Relaxed structures from a DFT study of an adlayer of Al(CH3) on Ru(10-11)

They can include metastable forms and reference structures, such as a clean host or a free molecule. Learned potentials proposed many of the starting structures, and made any amorphous part.

A slab (AlCH3Ru56), relaxed in rev-vdW-DF2 with the first 28 atoms held:
61
Lattice="9.7555 0 0 -4.8777 9.4871 0 0 0 25" pbc="T T F"
Ru 3.493 0 6
Ru 8.371 1.355 6
Ru 3.493 2.711 6
Ru -1.385 4.066 6
Ru 3.493 5.421 6
Ru -1.385 6.777 6
Ru 3.493 8.132 6
Ru 0.866 0 6.343
Ru 5.743 1.355 6.343
Ru 0.866 2.711 6.343
Ru 5.744 4.066 6.343
Ru 0.866 5.421 6.343
Ru 5.744 6.777 6.343
Ru 0.866 8.132 6.343
Ru 7.241 0 8.058
Ru 2.363 1.355 8.058
Ru 7.241 2.711 8.058
Ru 2.363 4.066 8.058
Ru -2.515 5.421 8.058
Ru 2.363 6.777 8.058
Ru -2.515 8.132 8.058
Ru 4.614 0 8.401
Ru -0.264 1.355 8.401
Ru 4.614 2.711 8.401
Ru -0.264 4.066 8.401
Ru 4.614 5.421 8.401
Ru -0.264 6.777 8.401
Ru 4.614 8.132 8.401
Ru 6.096 1.37 10.135
Ru 6.096 4.068 10.134
Ru 1.23 5.439 10.135
Ru -3.645 9.485 10.134
Ru 1.229 2.717 10.159
Ru 6.097 6.782 10.155
Ru 1.219 8.143 10.153
Ru 8.352 0.015 10.492
Ru 3.473 1.362 10.486
Ru 8.355 2.717 10.498
Ru 3.472 4.07 10.485
Ru -1.404 5.416 10.494
Ru 3.474 6.789 10.486
Ru -1.402 8.131 10.489
Ru 5.005 0.012 12.144
Ru 5.016 2.718 12.147
Ru 5.003 5.425 12.145
Ru 0.132 6.79 12.144
Ru 5.009 8.132 12.145
Ru 0.146 1.35 12.159
Ru 0.148 4.08 12.159
Ru 2.341 0 12.426
Ru 2.361 2.716 12.437
Ru 2.339 5.435 12.425
Ru -2.539 6.782 12.43
Ru 2.34 8.138 12.429
Ru 7.198 1.33 12.463
Ru 7.195 4.107 12.462
Al -0.965 2.717 14.053
C -0.911 2.716 16.016
H 8.482 1.756 16.412
H 0.121 2.87 16.367
H -1.541 3.521 16.423

A slab (Al2C2H6Ru56), relaxed in rev-vdW-DF2 with the first 28 atoms held:
66
Lattice="9.7555 0 0 -4.8777 9.4871 0 0 0 25" pbc="T T F"
Ru 3.493 0 6
Ru 8.371 1.355 6
Ru 3.493 2.711 6
Ru -1.385 4.066 6
Ru 3.493 5.421 6
Ru -1.385 6.777 6
Ru 3.493 8.132 6
Ru 0.866 0 6.343
Ru 5.743 1.355 6.343
Ru 0.866 2.711 6.343
Ru 5.744 4.066 6.343
Ru 0.866 5.421 6.343
Ru 5.744 6.777 6.343
Ru 0.866 8.132 6.343
Ru 7.241 0 8.058
Ru 2.363 1.355 8.058
Ru 7.241 2.711 8.058
Ru 2.363 4.066 8.058
Ru -2.515 5.421 8.058
Ru 2.363 6.777 8.058
Ru -2.515 8.132 8.058
Ru 4.614 0 8.401
Ru -0.264 1.355 8.401
Ru 4.614 2.711 8.401
Ru -0.264 4.066 8.401
Ru 4.614 5.421 8.401
Ru -0.264 6.777 8.401
Ru 4.614 8.132 8.401
Ru 6.088 1.353 10.133
Ru 1.228 2.733 10.129
Ru 6.108 4.058 10.13
Ru 1.21 5.438 10.131
Ru 1.216 8.139 10.123
Ru 1.229 0.007 10.151
Ru 6.109 6.782 10.151
Ru 3.467 1.364 10.482
Ru 8.352 2.698 10.488
Ru 3.474 4.09 10.487
Ru -1.409 5.425 10.482
Ru 3.474 6.793 10.507
Ru -1.404 8.138 10.486
Ru 3.473 9.481 10.509
Ru 5.012 0.001 12.144
Ru 0.155 1.377 12.145
Ru 4.994 2.707 12.138
Ru 0.117 4.082 12.137
Ru 5.031 5.408 12.146
Ru 0.137 6.789 12.143
Ru 5.03 8.135 12.2
Ru 2.368 0.011 12.436
Ru 2.335 2.727 12.422
Ru 7.212 4.061 12.421
Ru -2.51 6.776 12.438
Ru 7.188 1.404 12.451
Ru 2.312 5.385 12.452
Ru 2.307 8.139 12.52
Al 8.795 0.125 14.069
Al 3.915 6.66 14.07
C 8.902 0.417 16.012
C 4.009 6.364 16.014
H 8.983 1.498 16.203
H 3.963 5.282 16.211
H 4.956 6.748 16.424
H 4.91 9.411 16.44
H 8.008 0.039 16.531
H 3.178 6.85 16.545

A slab (Al2C2H6Ru56), relaxed in rev-vdW-DF2 with the first 28 atoms held:
66
Lattice="9.7555 0 0 -4.8777 9.4871 0 0 0 25" pbc="T T F"
Ru 3.493 0 6
Ru 8.371 1.355 6
Ru 3.493 2.711 6
Ru -1.385 4.066 6
Ru 3.493 5.421 6
Ru -1.385 6.777 6
Ru 3.493 8.132 6
Ru 0.866 0 6.343
Ru 5.743 1.355 6.343
Ru 0.866 2.711 6.343
Ru 5.744 4.066 6.343
Ru 0.866 5.421 6.343
Ru 5.744 6.777 6.343
Ru 0.866 8.132 6.343
Ru 7.241 0 8.058
Ru 2.363 1.355 8.058
Ru 7.241 2.711 8.058
Ru 2.363 4.066 8.058
Ru -2.515 5.421 8.058
Ru 2.363 6.777 8.058
Ru -2.515 8.132 8.058
Ru 4.614 0 8.401
Ru -0.264 1.355 8.401
Ru 4.614 2.711 8.401
Ru -0.264 4.066 8.401
Ru 4.614 5.421 8.401
Ru -0.264 6.777 8.401
Ru 4.614 8.132 8.401
Ru 1.222 0.011 10.116
Ru 6.103 1.369 10.136
Ru 6.105 4.065 10.133
Ru 1.224 5.423 10.115
Ru 6.098 6.788 10.138
Ru 1.22 8.131 10.138
Ru 1.216 2.717 10.154
Ru 3.469 1.355 10.493
Ru 8.35 2.716 10.49
Ru 3.472 4.074 10.493
Ru -1.406 5.436 10.491
Ru 3.472 6.784 10.495
Ru -1.406 8.136 10.494
Ru 3.47 9.481 10.494
Ru 0.129 1.362 12.143
Ru 5.011 2.716 12.14
Ru 0.129 4.071 12.143
Ru 5.018 0.013 12.151
Ru 5.018 5.417 12.151
Ru 0.148 6.77 12.157
Ru 5.029 8.146 12.156
Ru 7.217 1.366 12.425
Ru 2.338 2.715 12.43
Ru 7.217 4.068 12.425
Ru 2.32 0.04 12.462
Ru 2.322 5.396 12.463
Ru -2.546 6.751 12.474
Ru 2.33 8.171 12.473
Al 3.928 6.778 14.055
Al -0.95 8.14 14.056
C 4.001 6.798 16.018
C -0.899 8.111 16.02
H 4.743 6.069 16.379
H -0.095 7.445 16.368
H -1.852 7.749 16.433
H 4.292 7.798 16.378
H -0.71 9.121 16.416
H 3.024 6.543 16.456

A slab (Al2C2H6Ru56), relaxed in rev-vdW-DF2 with the first 28 atoms held:
66
Lattice="9.7555 0 0 -4.8777 9.4871 0 0 0 25" pbc="T T F"
Ru 3.493 0 6
Ru 8.371 1.355 6
Ru 3.493 2.711 6
Ru -1.385 4.066 6
Ru 3.493 5.421 6
Ru -1.385 6.777 6
Ru 3.493 8.132 6
Ru 0.866 0 6.343
Ru 5.743 1.355 6.343
Ru 0.866 2.711 6.343
Ru 5.744 4.066 6.343
Ru 0.866 5.421 6.343
Ru 5.744 6.777 6.343
Ru 0.866 8.132 6.343
Ru 7.241 0 8.058
Ru 2.363 1.355 8.058
Ru 7.241 2.711 8.058
Ru 2.363 4.066 8.058
Ru -2.515 5.421 8.058
Ru 2.363 6.777 8.058
Ru -2.515 8.132 8.058
Ru 4.614 0 8.401
Ru -0.264 1.355 8.401
Ru 4.614 2.711 8.401
Ru -0.264 4.066 8.401
Ru 4.614 5.421 8.401
Ru -0.264 6.777 8.401
Ru 4.614 8.132 8.401
Ru 6.105 1.355 10.133
Ru 1.224 2.713 10.115
Ru 6.098 4.077 10.138
Ru 1.22 5.421 10.138
Ru 6.1 6.788 10.116
Ru 1.226 8.146 10.136
Ru 1.216 0.007 10.155
Ru 8.351 0.005 10.49
Ru 3.472 1.364 10.493
Ru 8.35 2.725 10.491
Ru 3.472 4.073 10.495
Ru -1.406 5.425 10.494
Ru 3.47 6.77 10.494
Ru -1.409 8.132 10.493
Ru 5.012 0.005 12.141
Ru 0.129 1.36 12.142
Ru 5.006 8.139 12.143
Ru 5.018 2.706 12.152
Ru 0.149 4.059 12.157
Ru 5.029 5.436 12.156
Ru 0.14 6.79 12.151
Ru 2.338 0.004 12.43
Ru 7.217 1.357 12.425
Ru 2.339 8.143 12.425
Ru 2.322 2.686 12.463
Ru 7.209 4.04 12.475
Ru 2.329 5.46 12.473
Ru -2.558 6.817 12.462
Al 3.928 4.068 14.056
Al -0.95 5.43 14.056
C 3.997 4.09 16.019
C -0.884 5.404 16.02
H 4.544 3.211 16.393
H -0.381 4.489 16.37
H 4.515 4.997 16.369
H -0.324 6.274 16.394
H 2.986 4.08 16.452
H -1.896 5.43 16.451

A slab (Al2C2H6Ru56), relaxed in rev-vdW-DF2 with the first 28 atoms held:
66
Lattice="9.7555 0 0 -4.8777 9.4871 0 0 0 25" pbc="T T F"
Ru 3.493 0 6
Ru 8.371 1.355 6
Ru 3.493 2.711 6
Ru -1.385 4.066 6
Ru 3.493 5.421 6
Ru -1.385 6.777 6
Ru 3.493 8.132 6
Ru 0.866 0 6.343
Ru 5.743 1.355 6.343
Ru 0.866 2.711 6.343
Ru 5.744 4.066 6.343
Ru 0.866 5.421 6.343
Ru 5.744 6.777 6.343
Ru 0.866 8.132 6.343
Ru 7.241 0 8.058
Ru 2.363 1.355 8.058
Ru 7.241 2.711 8.058
Ru 2.363 4.066 8.058
Ru -2.515 5.421 8.058
Ru 2.363 6.777 8.058
Ru -2.515 8.132 8.058
Ru 4.614 0 8.401
Ru -0.264 1.355 8.401
Ru 4.614 2.711 8.401
Ru -0.264 4.066 8.401
Ru 4.614 5.421 8.401
Ru -0.264 6.777 8.401
Ru 4.614 8.132 8.401
Ru 1.222 0.021 10.115
Ru 1.213 2.714 10.135
Ru 6.116 4.072 10.115
Ru 1.212 5.433 10.137
Ru 1.224 8.125 10.114
Ru 6.101 1.358 10.161
Ru 6.1 6.785 10.16
Ru 3.473 1.366 10.498
Ru 8.349 2.708 10.487
Ru 3.47 4.07 10.496
Ru -1.407 5.435 10.484
Ru 3.475 6.777 10.5
Ru -1.407 8.146 10.49
Ru 3.469 9.482 10.492
Ru 0.135 1.367 12.145
Ru 0.118 4.072 12.143
Ru 0.135 6.777 12.145
Ru 5.024 2.72 12.156
Ru 5.021 5.419 12.156
Ru 5.016 8.148 12.16
Ru 0.134 9.48 12.16
Ru 7.231 1.358 12.436
Ru 7.214 4.074 12.419
Ru -2.523 6.782 12.437
Ru 2.313 2.749 12.461
Ru 2.313 5.394 12.462
Ru 2.313 8.167 12.456
Ru -2.563 9.468 12.456
Al 3.909 6.776 14.05
Al 3.911 1.365 14.051
C 3.968 1.398 16.015
C 3.977 6.744 16.013
H 3.685 0.419 16.43
H 4.985 1.641 16.359
H 3.276 2.157 16.411
H 4.297 5.751 16.366
H 2.99 6.965 16.446
H 4.695 7.493 16.38

A slab (Al5C5H15Ru56), relaxed in rev-vdW-DF2 with the first 28 atoms held:
81
Lattice="9.7555 0 0 -4.8777 9.4871 0 0 0 25" pbc="T T F"
Ru 3.493 0 6
Ru 8.371 1.355 6
Ru 3.493 2.711 6
Ru -1.385 4.066 6
Ru 3.493 5.421 6
Ru -1.385 6.777 6
Ru 3.493 8.132 6
Ru 0.866 0 6.343
Ru 5.743 1.355 6.343
Ru 0.866 2.711 6.343
Ru 5.744 4.066 6.343
Ru 0.866 5.421 6.343
Ru 5.744 6.777 6.343
Ru 0.866 8.132 6.343
Ru 7.241 0 8.058
Ru 2.363 1.355 8.058
Ru 7.241 2.711 8.058
Ru 2.363 4.066 8.058
Ru -2.515 5.421 8.058
Ru 2.363 6.777 8.058
Ru -2.515 8.132 8.058
Ru 4.614 0 8.401
Ru -0.264 1.355 8.401
Ru 4.614 2.711 8.401
Ru -0.264 4.066 8.401
Ru 4.614 5.421 8.401
Ru -0.264 6.777 8.401
Ru 4.614 8.132 8.401
Ru 1.214 0.002 10.12
Ru 6.092 1.357 10.12
Ru 1.212 2.711 10.122
Ru 6.09 4.067 10.124
Ru 1.226 5.421 10.082
Ru 6.104 6.785 10.081
Ru 1.214 8.136 10.124
Ru 8.339 0.012 10.497
Ru 3.463 1.359 10.519
Ru 8.338 2.706 10.502
Ru 3.46 4.053 10.496
Ru -1.414 5.418 10.478
Ru 3.465 6.785 10.477
Ru -1.416 8.151 10.492
Ru 0.158 4.079 12.125
Ru 5.011 5.439 12.12
Ru 0.13 6.759 12.121
Ru 5.031 8.121 12.127
Ru 0.155 1.356 12.178
Ru 5.036 2.729 12.179
Ru 0.158 9.474 12.178
Ru 2.31 5.463 12.426
Ru -2.57 6.743 12.425
Ru 7.221 1.36 12.541
Ru 2.336 2.721 12.542
Ru 7.216 4.109 12.461
Ru 2.335 8.094 12.461
Ru -2.544 9.482 12.541
Al 4.021 1.356 14.107
Al -0.898 2.834 14.072
Al 3.918 4.239 14.065
Al -0.962 7.96 14.064
Al 3.973 9.369 14.071
C -0.771 3.124 16.018
C 3.869 4.729 15.975
H 3.445 5.743 16.05
H -1.441 6.448 16.041
C -1.02 7.464 15.972
C 4.084 9.086 16.019
C 4.412 1.352 16.052
H -0.6 4.195 16.211
H 4.088 8.005 16.229
H 5.006 0.464 16.315
H 5.005 2.24 16.318
H 0.139 0.025 16.42
H 0.073 2.562 16.446
H 4.879 4.747 16.414
H -0.013 7.45 16.418
H 8.066 2.819 16.541
H 8.115 0.055 16.553
H 3.239 4.049 16.566
H -1.656 8.14 16.562
H 3.501 1.351 16.671

A slab (Al5C5H15Ru56), relaxed in rev-vdW-DF2 with the first 28 atoms held:
81
Lattice="9.7555 0 0 -4.8777 9.4871 0 0 0 25" pbc="T T F"
Ru 3.493 0 6
Ru 8.371 1.355 6
Ru 3.493 2.711 6
Ru -1.385 4.066 6
Ru 3.493 5.421 6
Ru -1.385 6.777 6
Ru 3.493 8.132 6
Ru 0.866 0 6.343
Ru 5.743 1.355 6.343
Ru 0.866 2.711 6.343
Ru 5.744 4.066 6.343
Ru 0.866 5.421 6.343
Ru 5.744 6.777 6.343
Ru 0.866 8.132 6.343
Ru 7.241 0 8.058
Ru 2.363 1.355 8.058
Ru 7.241 2.711 8.058
Ru 2.363 4.066 8.058
Ru -2.515 5.421 8.058
Ru 2.363 6.777 8.058
Ru -2.515 8.132 8.058
Ru 4.614 0 8.401
Ru -0.264 1.355 8.401
Ru 4.614 2.711 8.401
Ru -0.264 4.066 8.401
Ru 4.614 5.421 8.401
Ru -0.264 6.777 8.401
Ru 4.614 8.132 8.401
Ru 1.212 0.001 10.124
Ru 6.104 1.355 10.082
Ru 1.227 2.719 10.08
Ru 6.092 4.071 10.124
Ru 1.214 5.424 10.12
Ru 6.092 6.778 10.12
Ru 1.212 8.132 10.122
Ru 3.464 1.352 10.478
Ru 8.342 2.719 10.477
Ru 3.461 4.085 10.492
Ru -1.416 5.433 10.497
Ru 3.463 6.78 10.519
Ru -1.417 8.127 10.502
Ru 3.46 9.474 10.496
Ru 5.035 0.013 12.126
Ru 0.133 1.373 12.119
Ru 5.008 2.693 12.121
Ru 0.154 4.055 12.126
Ru 5.036 5.408 12.178
Ru 0.155 6.778 12.178
Ru 5.037 8.15 12.179
Ru 7.188 1.397 12.427
Ru 2.308 2.677 12.425
Ru 2.338 0.043 12.461
Ru 7.213 4.028 12.461
Ru 2.333 5.416 12.541
Ru -2.534 6.78 12.54
Ru 2.336 8.142 12.542
Al 8.796 0.175 14.066
Al 3.916 3.895 14.064
Al -0.902 5.301 14.071
Al 4.021 6.779 14.107
Al -0.901 8.254 14.072
C 8.752 0.669 15.974
H 8.341 1.688 16.047
H 3.433 2.389 16.044
C 3.857 3.403 15.973
C -0.778 5.006 16.016
C -0.786 8.533 16.02
C 4.413 6.777 16.052
H 4.093 0.126 16.233
H -0.604 3.935 16.206
H 5.006 5.888 16.316
H 5.006 7.664 16.317
H 0.007 0.674 16.413
H 4.864 3.386 16.418
H 0.062 5.571 16.448
H 0.149 8.108 16.419
H -1.7 5.307 16.538
H 3.223 4.083 16.561
H -1.63 8.073 16.556
H 3.237 9.485 16.567
H 3.502 6.776 16.671

A slab (Al5C5H15Ru56), relaxed in rev-vdW-DF2 with the first 28 atoms held:
81
Lattice="9.7555 0 0 -4.8777 9.4871 0 0 0 25" pbc="T T F"
Ru 3.493 0 6
Ru 8.371 1.355 6
Ru 3.493 2.711 6
Ru -1.385 4.066 6
Ru 3.493 5.421 6
Ru -1.385 6.777 6
Ru 3.493 8.132 6
Ru 0.866 0 6.343
Ru 5.743 1.355 6.343
Ru 0.866 2.711 6.343
Ru 5.744 4.066 6.343
Ru 0.866 5.421 6.343
Ru 5.744 6.777 6.343
Ru 0.866 8.132 6.343
Ru 7.241 0 8.058
Ru 2.363 1.355 8.058
Ru 7.241 2.711 8.058
Ru 2.363 4.066 8.058
Ru -2.515 5.421 8.058
Ru 2.363 6.777 8.058
Ru -2.515 8.132 8.058
Ru 4.614 0 8.401
Ru -0.264 1.355 8.401
Ru 4.614 2.711 8.401
Ru -0.264 4.066 8.401
Ru 4.614 5.421 8.401
Ru -0.264 6.777 8.401
Ru 4.614 8.132 8.401
Ru 1.221 0.012 10.089
Ru 6.104 1.359 10.143
Ru 1.219 2.711 10.127
Ru 6.096 4.072 10.129
Ru 1.211 5.424 10.125
Ru 6.091 6.779 10.124
Ru 1.225 8.13 10.088
Ru 3.472 1.365 10.491
Ru -1.391 2.731 10.484
Ru 3.464 4.072 10.51
Ru -1.407 5.427 10.493
Ru 3.459 6.756 10.508
Ru -1.413 8.139 10.491
Ru 3.465 9.478 10.47
Ru 0.099 1.34 12.127
Ru 0.149 6.795 12.141
Ru 5.015 8.146 12.123
Ru 0.139 9.476 12.133
Ru 5.037 2.698 12.178
Ru 0.119 4.065 12.2
Ru 5.027 5.437 12.19
Ru 7.237 1.355 12.437
Ru 2.312 8.181 12.432
Ru -2.574 9.443 12.428
Ru 2.383 2.692 12.538
Ru 7.209 4.048 12.472
Ru 2.331 5.454 12.544
Ru -2.543 6.807 12.462
Al 3.895 1.187 14.078
Al 3.945 4.057 14.117
Al -0.924 5.468 14.061
Al 3.92 6.957 14.075
Al 0.592 2.644 14.281
C 4.014 0.63 15.968
C -1.04 5.689 16.018
C 3.98 7.501 15.97
H 3.724 8.571 16.02
H -1.139 9.053 16.03
C 4.334 4.113 16.063
C 0.289 2.366 16.201
H -1.588 6.618 16.244
H 5.045 0.732 16.342
H 5.031 4.931 16.296
H -0.786 2.383 16.441
H 4.805 3.174 16.388
H 4.991 7.371 16.39
H 0.687 1.38 16.488
H -1.576 4.853 16.491
H -0.04 5.765 16.474
H 3.345 1.202 16.628
H 3.269 6.943 16.596
H 3.423 4.259 16.665
H 0.788 3.131 16.815

A slab (Al5C5H15Ru56), relaxed in rev-vdW-DF2 with the first 28 atoms held:
81
Lattice="9.7555 0 0 -4.8777 9.4871 0 0 0 25" pbc="T T F"
Ru 3.493 0 6
Ru 8.371 1.355 6
Ru 3.493 2.711 6
Ru -1.385 4.066 6
Ru 3.493 5.421 6
Ru -1.385 6.777 6
Ru 3.493 8.132 6
Ru 0.866 0 6.343
Ru 5.743 1.355 6.343
Ru 0.866 2.711 6.343
Ru 5.744 4.066 6.343
Ru 0.866 5.421 6.343
Ru 5.744 6.777 6.343
Ru 0.866 8.132 6.343
Ru 7.241 0 8.058
Ru 2.363 1.355 8.058
Ru 7.241 2.711 8.058
Ru 2.363 4.066 8.058
Ru -2.515 5.421 8.058
Ru 2.363 6.777 8.058
Ru -2.515 8.132 8.058
Ru 4.614 0 8.401
Ru -0.264 1.355 8.401
Ru 4.614 2.711 8.401
Ru -0.264 4.066 8.401
Ru 4.614 5.421 8.401
Ru -0.264 6.777 8.401
Ru 4.614 8.132 8.401
Ru 1.218 0.002 10.1
Ru 6.12 1.361 10.102
Ru 1.215 2.712 10.124
Ru 6.095 4.074 10.124
Ru 1.213 5.423 10.12
Ru 6.088 6.78 10.12
Ru 1.211 8.13 10.136
Ru 3.473 1.352 10.466
Ru -1.392 2.742 10.479
Ru 3.459 4.082 10.485
Ru -1.403 5.438 10.51
Ru 3.456 6.764 10.516
Ru -1.417 8.128 10.513
Ru 3.459 9.467 10.473
Ru 5.022 0.024 12.128
Ru 0.078 1.331 12.119
Ru 5.022 2.7 12.117
Ru 5.036 8.146 12.133
Ru 0.129 4.055 12.201
Ru 5.023 5.418 12.185
Ru 0.154 6.786 12.2
Ru 2.315 0.035 12.45
Ru 7.21 1.363 12.417
Ru 2.388 2.664 12.456
Ru 7.191 4.031 12.455
Ru 2.347 5.434 12.549
Ru -2.555 6.784 12.524
Ru 2.342 8.18 12.469
Al 3.931 3.909 14.092
Al -0.965 5.338 14.085
Al 3.97 6.893 14.081
Al -0.926 8.273 14.065
Al 0.651 2.604 14.262
C 4.187 3.732 16.042
C -1.22 5.231 16.046
C 4.113 7.25 16.015
C -0.795 8.67 15.992
H 4.39 0.235 16.106
C 0.539 2.235 16.187
H 4.243 8.334 16.164
H 4.134 2.666 16.315
H 5.175 4.114 16.346
H -1.62 4.241 16.318
H 1.176 1.362 16.405
H -1.949 5.989 16.371
H -0.491 1.992 16.488
H 4.98 6.734 16.455
H -0.043 8.037 16.487
H -1.758 8.533 16.508
H 3.42 4.271 16.619
H -0.288 5.39 16.61
H 3.211 6.933 16.561
H 0.889 3.077 16.801

A slab (Al6C6H18Ru56), relaxed in rev-vdW-DF2 with the first 28 atoms held:
86
Lattice="9.7555 0 0 -4.8777 9.4871 0 0 0 25" pbc="T T F"
Ru 3.493 0 6
Ru 8.371 1.355 6
Ru 3.493 2.711 6
Ru -1.385 4.066 6
Ru 3.493 5.421 6
Ru -1.385 6.777 6
Ru 3.493 8.132 6
Ru 0.866 0 6.343
Ru 5.743 1.355 6.343
Ru 0.866 2.711 6.343
Ru 5.744 4.066 6.343
Ru 0.866 5.421 6.343
Ru 5.744 6.777 6.343
Ru 0.866 8.132 6.343
Ru 7.241 0 8.058
Ru 2.363 1.355 8.058
Ru 7.241 2.711 8.058
Ru 2.363 4.066 8.058
Ru -2.515 5.421 8.058
Ru 2.363 6.777 8.058
Ru -2.515 8.132 8.058
Ru 4.614 0 8.401
Ru -0.264 1.355 8.401
Ru 4.614 2.711 8.401
Ru -0.264 4.066 8.401
Ru 4.614 5.421 8.401
Ru -0.264 6.777 8.401
Ru 4.614 8.132 8.401
Ru 1.211 -0.001 10.123
Ru 6.086 1.358 10.126
Ru 1.231 2.709 10.071
Ru 6.098 4.073 10.105
Ru 1.22 5.426 10.113
Ru 6.089 6.782 10.126
Ru 1.209 8.136 10.12
Ru 3.465 1.347 10.5
Ru 8.342 2.699 10.452
Ru 3.498 4.075 10.491
Ru -1.422 5.446 10.47
Ru 3.469 6.788 10.499
Ru -1.421 8.134 10.526
Ru 3.456 9.482 10.505
Ru 0.15 1.373 12.115
Ru 0.133 4.05 12.084
Ru 5.028 0.018 12.187
Ru 4.984 2.719 12.199
Ru 5.006 5.425 12.188
Ru 0.154 6.76 12.165
Ru 5.027 8.134 12.19
Ru 2.284 2.749 12.408
Ru 7.284 4.03 12.428
Ru 2.309 5.385 12.441
Ru 7.229 1.39 12.463
Ru 2.327 8.15 12.522
Ru -2.553 9.481 12.525
Ru -2.519 6.771 12.56
Al 8.876 0.135 14.069
Al 3.827 1.501 14.075
Al -0.91 5.201 14.088
Al 3.9 6.691 14.072
Al -0.836 8.115 14.11
Al 5.636 4.098 14.284
C 9.027 0.506 16
C 3.286 1.775 15.963
H 2.788 2.756 16.04
C -0.497 4.793 15.976
C 3.546 6.599 16.021
C -0.397 8.165 16.045
H -0.292 1.509 16.131
H -0.713 3.726 16.146
H 2.548 1.005 16.238
C 5.79 4.075 16.247
H 0.576 4.957 16.164
H 3.111 5.617 16.268
H 0.282 7.336 16.288
H 2.813 7.371 16.302
H 0.121 9.104 16.292
H 8.045 0.486 16.5
H 6.395 3.204 16.548
H 4.804 9.267 16.505
H 6.314 4.981 16.586
H 4.448 6.738 16.636
H 4.109 1.743 16.69
H -1.071 5.381 16.706
H -1.284 8.086 16.693
H 4.824 4.023 16.763

A slab (Al6C6H18Ru56), relaxed in rev-vdW-DF2 with the first 28 atoms held:
86
Lattice="9.7555 0 0 -4.8777 9.4871 0 0 0 25" pbc="T T F"
Ru 3.493 0 6
Ru 8.371 1.355 6
Ru 3.493 2.711 6
Ru -1.385 4.066 6
Ru 3.493 5.421 6
Ru -1.385 6.777 6
Ru 3.493 8.132 6
Ru 0.866 0 6.343
Ru 5.743 1.355 6.343
Ru 0.866 2.711 6.343
Ru 5.744 4.066 6.343
Ru 0.866 5.421 6.343
Ru 5.744 6.777 6.343
Ru 0.866 8.132 6.343
Ru 7.241 0 8.058
Ru 2.363 1.355 8.058
Ru 7.241 2.711 8.058
Ru 2.363 4.066 8.058
Ru -2.515 5.421 8.058
Ru 2.363 6.777 8.058
Ru -2.515 8.132 8.058
Ru 4.614 0 8.401
Ru -0.264 1.355 8.401
Ru 4.614 2.711 8.401
Ru -0.264 4.066 8.401
Ru 4.614 5.421 8.401
Ru -0.264 6.777 8.401
Ru 4.614 8.132 8.401
Ru 1.211 0.006 10.126
Ru 6.087 1.36 10.12
Ru 1.21 2.71 10.123
Ru 6.086 4.069 10.126
Ru 1.231 5.42 10.071
Ru 6.098 6.783 10.105
Ru 1.22 8.137 10.113
Ru 8.346 0.012 10.499
Ru 3.457 1.358 10.526
Ru 8.334 2.706 10.505
Ru 3.464 4.058 10.5
Ru -1.414 5.409 10.452
Ru 3.498 6.786 10.491
Ru -1.422 8.157 10.47
Ru 0.15 4.083 12.115
Ru 0.132 6.761 12.084
Ru 0.149 1.358 12.19
Ru 5.028 2.728 12.187
Ru 4.984 5.429 12.199
Ru 5.006 8.136 12.188
Ru 0.154 9.47 12.165
Ru 2.284 5.46 12.408
Ru -2.472 6.74 12.428
Ru 2.309 8.096 12.441
Ru 7.205 1.373 12.522
Ru 2.325 2.705 12.524
Ru 7.229 4.101 12.463
Ru -2.519 9.482 12.56
Al 4.042 1.338 14.11
Al -0.879 2.846 14.069
Al 3.827 4.212 14.075
Al -0.91 7.911 14.089
Al 3.9 9.402 14.073
Al 5.635 6.809 14.284
C 4.478 1.387 16.045
C -0.726 3.22 15.999
C 3.281 4.483 15.963
H 2.781 5.463 16.038
C -0.504 7.502 15.977
C 3.546 9.314 16.022
H -0.286 4.221 16.128
H -0.725 6.436 16.148
H 2.544 3.711 16.234
C 5.783 6.784 16.247
H 0.569 7.662 16.169
H 5.158 0.559 16.289
H 7.693 0.6 16.302
H 4.995 2.326 16.295
H 3.11 8.332 16.27
H -0.072 2.492 16.504
H 8.049 3.203 16.5
H 6.387 5.913 16.549
H -3.45 7.69 16.59
H 4.448 9.452 16.636
H 3.59 1.306 16.692
H 4.103 4.452 16.691
H -1.077 8.092 16.705
H 4.815 6.731 16.759
